Relaxed structures from a DFT study of AlCl2 adsorbed on Al-terminated θ-CuAl2(001)

They can include metastable forms and reference structures, such as a clean host or a free molecule. Learned potentials proposed many of the starting structures, and made any amorphous part.

A slab (Al65Cl2Cu24), relaxed in rev-vdW-DF2 with the first 48 atoms held:
91
Lattice="12.0884 0 0 0 12.0884 0 0 0 25" pbc="T T F"
Al 3.979 0.957 6
Al 10.023 0.957 6
Al 0.957 2.065 6
Al 7.001 2.065 6
Al 5.088 3.979 6
Al 11.132 3.979 6
Al 2.065 5.088 6
Al 8.11 5.088 6
Al 3.979 7.001 6
Al 10.023 7.001 6
Al 0.957 8.11 6
Al 7.001 8.11 6
Al 5.088 10.023 6
Al 11.132 10.023 6
Al 2.065 11.132 6
Al 8.11 11.132 6
Cu 0 0 7.218
Cu 6.044 0 7.218
Cu 3.022 3.022 7.218
Cu 9.066 3.022 7.218
Cu 0 6.044 7.218
Cu 6.044 6.044 7.218
Cu 3.022 9.066 7.218
Cu 9.066 9.066 7.218
Al 2.065 0.957 8.435
Al 8.11 0.957 8.435
Al 5.088 2.065 8.435
Al 11.132 2.065 8.435
Al 0.957 3.979 8.435
Al 7.001 3.979 8.435
Al 3.979 5.088 8.435
Al 10.023 5.088 8.435
Al 2.065 7.001 8.435
Al 8.11 7.001 8.435
Al 5.088 8.11 8.435
Al 11.132 8.11 8.435
Al 0.957 10.023 8.435
Al 7.001 10.023 8.435
Al 3.979 11.132 8.435
Al 10.023 11.132 8.435
Cu 0 0 9.653
Cu 6.044 0 9.653
Cu 3.022 3.022 9.653
Cu 9.066 3.022 9.653
Cu 0 6.044 9.653
Cu 6.044 6.044 9.653
Cu 3.022 9.066 9.653
Cu 9.066 9.066 9.653
Al 3.958 0.949 10.811
Al 10.064 1.002 10.842
Al 6.981 2.081 10.796
Al 5.083 3.957 10.805
Al 2.02 5.046 10.842
Al 8.114 5.099 10.827
Al 3.936 6.964 10.802
Al 10.012 6.997 10.827
Al 0.941 8.129 10.796
Al 6.982 8.129 10.809
Al 5.092 10.019 10.828
Al 11.153 10.028 10.805
Al 2.074 11.153 10.811
Al 8.146 11.175 10.802
Al 0.944 2.078 10.923
Al 11.158 3.952 10.87
Cu 0.022 0.037 12.145
Cu 2.985 3 12.145
Cu 9.054 3.042 12.123
Cu 6.025 6.039 12.119
Cu 12.068 6.056 12.123
Cu 3.028 9.065 12.116
Cu 9.072 9.085 12.119
Cu 6.045 12.082 12.116
Al 8.085 0.938 13.096
Al 5.07 2.05 13.13
Al 6.921 3.925 13.095
Al 3.969 5.111 13.098
Al 9.948 5.163 13.101
Al 2.085 7.025 13.096
Al 8.102 7.008 13.114
Al 5.122 8.138 13.091
Al 11.186 8.19 13.095
Al 0.972 10.04 13.13
Al 6.972 9.989 13.091
Al 9.999 11.141 13.097
Al 3.902 11.208 13.065
Al 2.064 0.958 13.325
Al 10.742 1.745 13.434
Al 1.276 4.368 13.433
Al 0.069 2.953 15.237
Cl 1.685 1.337 15.661
Cl 11.404 3.706 17.084

A slab (Al65Cl2Cu24), relaxed in rev-vdW-DF2 with the first 48 atoms held:
91
Lattice="12.0884 0 0 0 12.0884 0 0 0 25" pbc="T T F"
Al 3.979 0.957 6
Al 10.023 0.957 6
Al 0.957 2.065 6
Al 7.001 2.065 6
Al 5.088 3.979 6
Al 11.132 3.979 6
Al 2.065 5.088 6
Al 8.11 5.088 6
Al 3.979 7.001 6
Al 10.023 7.001 6
Al 0.957 8.11 6
Al 7.001 8.11 6
Al 5.088 10.023 6
Al 11.132 10.023 6
Al 2.065 11.132 6
Al 8.11 11.132 6
Cu 0 0 7.218
Cu 6.044 0 7.218
Cu 3.022 3.022 7.218
Cu 9.066 3.022 7.218
Cu 0 6.044 7.218
Cu 6.044 6.044 7.218
Cu 3.022 9.066 7.218
Cu 9.066 9.066 7.218
Al 2.065 0.957 8.435
Al 8.11 0.957 8.435
Al 5.088 2.065 8.435
Al 11.132 2.065 8.435
Al 0.957 3.979 8.435
Al 7.001 3.979 8.435
Al 3.979 5.088 8.435
Al 10.023 5.088 8.435
Al 2.065 7.001 8.435
Al 8.11 7.001 8.435
Al 5.088 8.11 8.435
Al 11.132 8.11 8.435
Al 0.957 10.023 8.435
Al 7.001 10.023 8.435
Al 3.979 11.132 8.435
Al 10.023 11.132 8.435
Cu 0 0 9.653
Cu 6.044 0 9.653
Cu 3.022 3.022 9.653
Cu 9.066 3.022 9.653
Cu 0 6.044 9.653
Cu 6.044 6.044 9.653
Cu 3.022 9.066 9.653
Cu 9.066 9.066 9.653
Al 3.959 0.95 10.817
Al 10.056 0.989 10.819
Al 6.99 2.084 10.797
Al 5.098 3.961 10.797
Al 2.033 5.055 10.819
Al 8.129 5.095 10.817
Al 3.948 6.97 10.802
Al 10.016 6.981 10.817
Al 0.938 8.12 10.797
Al 6.992 8.118 10.832
Al 5.096 10.014 10.832
Al 11.15 10.012 10.797
Al 2.072 11.152 10.817
Al 8.14 11.162 10.802
Al 0.941 2.081 10.917
Al 11.147 3.963 10.916
Cu 0.023 0.006 12.133
Cu 3.017 2.999 12.133
Cu 9.072 3.045 12.133
Cu 12.065 6.039 12.133
Cu 6.055 6.051 12.118
Cu 3.028 9.078 12.118
Cu 9.06 9.055 12.118
Cu 6.033 12.082 12.118
Al 8.07 0.923 13.088
Al 5.115 2.083 13.118
Al 6.974 3.961 13.118
Al 4.018 5.12 13.088
Al 8.212 6.898 13.075
Al 2.099 7.04 13.088
Al 5.121 8.143 13.102
Al 11.149 8.137 13.118
Al 0.939 9.996 13.118
Al 6.968 9.99 13.102
Al 9.99 11.092 13.088
Al 3.875 11.235 13.075
Al 2.035 0.988 13.352
Al 10.692 1.626 13.4
Al 1.396 4.418 13.4
Al 10.053 5.058 13.35
Al -0.001 3.023 14.968
Cl 1.518 1.504 15.807
Cl 10.566 4.544 15.802

A slab (Al65Cl2Cu24), relaxed in rev-vdW-DF2 with the first 48 atoms held:
91
Lattice="12.0884 0 0 0 12.0884 0 0 0 25" pbc="T T F"
Al 3.979 0.957 6
Al 10.023 0.957 6
Al 0.957 2.065 6
Al 7.001 2.065 6
Al 5.088 3.979 6
Al 11.132 3.979 6
Al 2.065 5.088 6
Al 8.11 5.088 6
Al 3.979 7.001 6
Al 10.023 7.001 6
Al 0.957 8.11 6
Al 7.001 8.11 6
Al 5.088 10.023 6
Al 11.132 10.023 6
Al 2.065 11.132 6
Al 8.11 11.132 6
Cu 0 0 7.218
Cu 6.044 0 7.218
Cu 3.022 3.022 7.218
Cu 9.066 3.022 7.218
Cu 0 6.044 7.218
Cu 6.044 6.044 7.218
Cu 3.022 9.066 7.218
Cu 9.066 9.066 7.218
Al 2.065 0.957 8.435
Al 8.11 0.957 8.435
Al 5.088 2.065 8.435
Al 11.132 2.065 8.435
Al 0.957 3.979 8.435
Al 7.001 3.979 8.435
Al 3.979 5.088 8.435
Al 10.023 5.088 8.435
Al 2.065 7.001 8.435
Al 8.11 7.001 8.435
Al 5.088 8.11 8.435
Al 11.132 8.11 8.435
Al 0.957 10.023 8.435
Al 7.001 10.023 8.435
Al 3.979 11.132 8.435
Al 10.023 11.132 8.435
Cu 0 0 9.653
Cu 6.044 0 9.653
Cu 3.022 3.022 9.653
Cu 9.066 3.022 9.653
Cu 0 6.044 9.653
Cu 6.044 6.044 9.653
Cu 3.022 9.066 9.653
Cu 9.066 9.066 9.653
Al 3.973 0.957 10.824
Al 10.022 0.96 10.824
Al 0.934 2.104 10.79
Al 7.006 2.08 10.817
Al 5.113 3.969 10.812
Al 2.076 5.102 10.806
Al 8.14 5.096 10.816
Al 3.973 6.993 10.806
Al 10.026 6.979 10.824
Al 0.941 8.12 10.813
Al 7.004 8.111 10.827
Al 5.106 10.01 10.818
Al 11.142 10.012 10.816
Al 8.127 11.149 10.81
Al 2.078 11.151 10.815
Al 11.117 4.006 10.902
Cu 0.006 -0.001 12.115
Cu 6.051 0.005 12.126
Cu 3.034 3.039 12.129
Cu 9.087 3.035 12.113
Cu 0.011 6.023 12.143
Cu 6.068 6.046 12.123
Cu 3.025 9.085 12.121
Cu 9.071 9.07 12.123
Al 11.272 2.139 13.047
Al 2.079 0.958 13.104
Al 8.144 0.952 13.119
Al 5.148 2.114 13.099
Al 7.018 3.962 13.12
Al 3.978 5.147 13.078
Al 8.204 6.928 13.067
Al 2.11 7.003 13.088
Al 5.113 8.135 13.106
Al 11.151 8.114 13.119
Al 0.91 9.979 13.091
Al 6.969 9.991 13.098
Al 3.937 11.193 13.092
Al 9.989 11.175 13.1
Al 1.136 4.099 13.284
Al 10.068 5.065 13.383
Al 11.119 3.678 15.283
Cl 1.217 4.352 15.687
Cl 10.436 2.622 17.003

A slab (Al65Cl2Cu24), relaxed in rev-vdW-DF2 with the first 48 atoms held:
91
Lattice="12.0884 0 0 0 12.0884 0 0 0 25" pbc="T T F"
Al 3.979 0.957 6
Al 10.023 0.957 6
Al 0.957 2.065 6
Al 7.001 2.065 6
Al 5.088 3.979 6
Al 11.132 3.979 6
Al 2.065 5.088 6
Al 8.11 5.088 6
Al 3.979 7.001 6
Al 10.023 7.001 6
Al 0.957 8.11 6
Al 7.001 8.11 6
Al 5.088 10.023 6
Al 11.132 10.023 6
Al 2.065 11.132 6
Al 8.11 11.132 6
Cu 0 0 7.218
Cu 6.044 0 7.218
Cu 3.022 3.022 7.218
Cu 9.066 3.022 7.218
Cu 0 6.044 7.218
Cu 6.044 6.044 7.218
Cu 3.022 9.066 7.218
Cu 9.066 9.066 7.218
Al 2.065 0.957 8.435
Al 8.11 0.957 8.435
Al 5.088 2.065 8.435
Al 11.132 2.065 8.435
Al 0.957 3.979 8.435
Al 7.001 3.979 8.435
Al 3.979 5.088 8.435
Al 10.023 5.088 8.435
Al 2.065 7.001 8.435
Al 8.11 7.001 8.435
Al 5.088 8.11 8.435
Al 11.132 8.11 8.435
Al 0.957 10.023 8.435
Al 7.001 10.023 8.435
Al 3.979 11.132 8.435
Al 10.023 11.132 8.435
Cu 0 0 9.653
Cu 6.044 0 9.653
Cu 3.022 3.022 9.653
Cu 9.066 3.022 9.653
Cu 0 6.044 9.653
Cu 6.044 6.044 9.653
Cu 3.022 9.066 9.653
Cu 9.066 9.066 9.653
Al 3.99 0.946 10.822
Al 10.009 0.931 10.798
Al 0.957 2.083 10.827
Al 7.001 2.071 10.81
Al 5.102 3.967 10.818
Al 11.143 3.962 10.805
Al 2.078 5.097 10.814
Al 8.119 5.101 10.794
Al 3.965 6.996 10.807
Al 9.998 7.002 10.828
Al 6.995 8.123 10.826
Al 0.928 8.158 10.764
Al 5.105 10.005 10.782
Al 2.095 11.148 10.797
Al 11.089 10.068 10.893
Al 8.133 11.102 10.915
Cu 0.071 0.04 12.105
Cu 6.078 0.003 12.133
Cu 3.034 3.024 12.134
Cu 9.068 3.037 12.094
Cu 6.02 6.044 12.117
Cu 12.084 6.02 12.107
Cu 3.005 9.072 12.095
Cu 9.041 9.064 12.256
Al 11.307 8.12 13.049
Al 2.196 0.891 13.087
Al 8.194 0.944 13.063
Al 5.151 2.118 13.1
Al 11.13 2.092 13.113
Al 0.914 3.928 13.095
Al 7.002 3.981 13.109
Al 3.909 5.147 13.088
Al 9.995 5.098 13.097
Al 8.106 6.906 13.116
Al 2.056 7.006 13.093
Al 5.084 8.143 13.066
Al 0.97 10.053 13.113
Al 4.023 11.091 13.124
Al 6.865 10.026 13.25
Al 10.24 11.342 13.337
Al 9.385 9.416 14.741
Cl 7.407 10.171 15.618
Cl 10.113 7.954 16.153

A slab (Al65Cl2Cu24), relaxed in rev-vdW-DF2 with the first 48 atoms held:
91
Lattice="12.0884 0 0 0 12.0884 0 0 0 25" pbc="T T F"
Al 3.979 0.957 6
Al 10.023 0.957 6
Al 0.957 2.065 6
Al 7.001 2.065 6
Al 5.088 3.979 6
Al 11.132 3.979 6
Al 2.065 5.088 6
Al 8.11 5.088 6
Al 3.979 7.001 6
Al 10.023 7.001 6
Al 0.957 8.11 6
Al 7.001 8.11 6
Al 5.088 10.023 6
Al 11.132 10.023 6
Al 2.065 11.132 6
Al 8.11 11.132 6
Cu 0 0 7.218
Cu 6.044 0 7.218
Cu 3.022 3.022 7.218
Cu 9.066 3.022 7.218
Cu 0 6.044 7.218
Cu 6.044 6.044 7.218
Cu 3.022 9.066 7.218
Cu 9.066 9.066 7.218
Al 2.065 0.957 8.435
Al 8.11 0.957 8.435
Al 5.088 2.065 8.435
Al 11.132 2.065 8.435
Al 0.957 3.979 8.435
Al 7.001 3.979 8.435
Al 3.979 5.088 8.435
Al 10.023 5.088 8.435
Al 2.065 7.001 8.435
Al 8.11 7.001 8.435
Al 5.088 8.11 8.435
Al 11.132 8.11 8.435
Al 0.957 10.023 8.435
Al 7.001 10.023 8.435
Al 3.979 11.132 8.435
Al 10.023 11.132 8.435
Cu 0 0 9.653
Cu 6.044 0 9.653
Cu 3.022 3.022 9.653
Cu 9.066 3.022 9.653
Cu 0 6.044 9.653
Cu 6.044 6.044 9.653
Cu 3.022 9.066 9.653
Cu 9.066 9.066 9.653
Al 3.969 0.944 10.814
Al 10.007 0.928 10.798
Al 0.907 2.096 10.764
Al 6.983 2.065 10.827
Al 5.103 3.967 10.805
Al 2.065 5.113 10.828
Al 8.134 5.101 10.798
Al 3.965 6.991 10.793
Al 0.943 8.117 10.826
Al 6.995 8.109 10.809
Al 5.099 10.008 10.818
Al 11.15 10.006 10.782
Al 2.07 11.145 10.806
Al 8.12 11.121 10.822
Al 11.086 4.023 10.895
Al 10.051 6.977 10.916
Cu 12.082 0.02 12.094
Cu 3.046 3.027 12.107
Cu 9.025 2.951 12.106
Cu 6.029 6.043 12.094
Cu 9.064 9.033 12.134
Cu 3.022 9.09 12.117
Cu 6.042 12.076 12.134
Cu 0.002 6.071 12.257
Al 8.175 0.827 13.087
Al 2.059 0.967 13.092
Al 5.138 2.107 13.095
Al 11.104 2.057 13.111
Al 0.949 3.809 13.053
Al 6.973 3.979 13.112
Al 3.967 5.117 13.096
Al 8.12 6.919 13.065
Al 2.159 7.005 13.117
Al 5.084 8.108 13.109
Al 0.926 10.031 13.067
Al 6.948 9.958 13.1
Al 10.063 11.089 13.124
Al 3.918 11.202 13.087
Al 11.133 8.249 13.247
Al 9.808 4.873 13.336
Al 11.732 5.73 14.74
Cl 10.988 7.708 15.621
Cl 1.106 4.978 16.14
